Relaxed surfaces of As3Sr2La2 (R-3m)

Miller indices refer to the conventional cell with roughly a = 4.4 Å, c = 43.7 Å. A slab's termination, or an adsorbate's site, needn't be the most stable one. Unless it was free, the lattice is the bulk crystal's, which may come from another functional.

A (0001) slab (3 As, 2 La and 2 Sr atoms, net moment 0.8 μB), relaxed in r2SCAN+rVV10:
7
Lattice="4.4402 0 0 -2.2201 3.8453 0 0 0 25.9235" pbc="T T F"
Sr 0 0 7.853
As 2.22 1.282 9.423
La 0 2.564 11.217
As 0 0 12.962
La 2.22 1.282 14.706
As 0 2.564 16.5
Sr 0 0 18.071
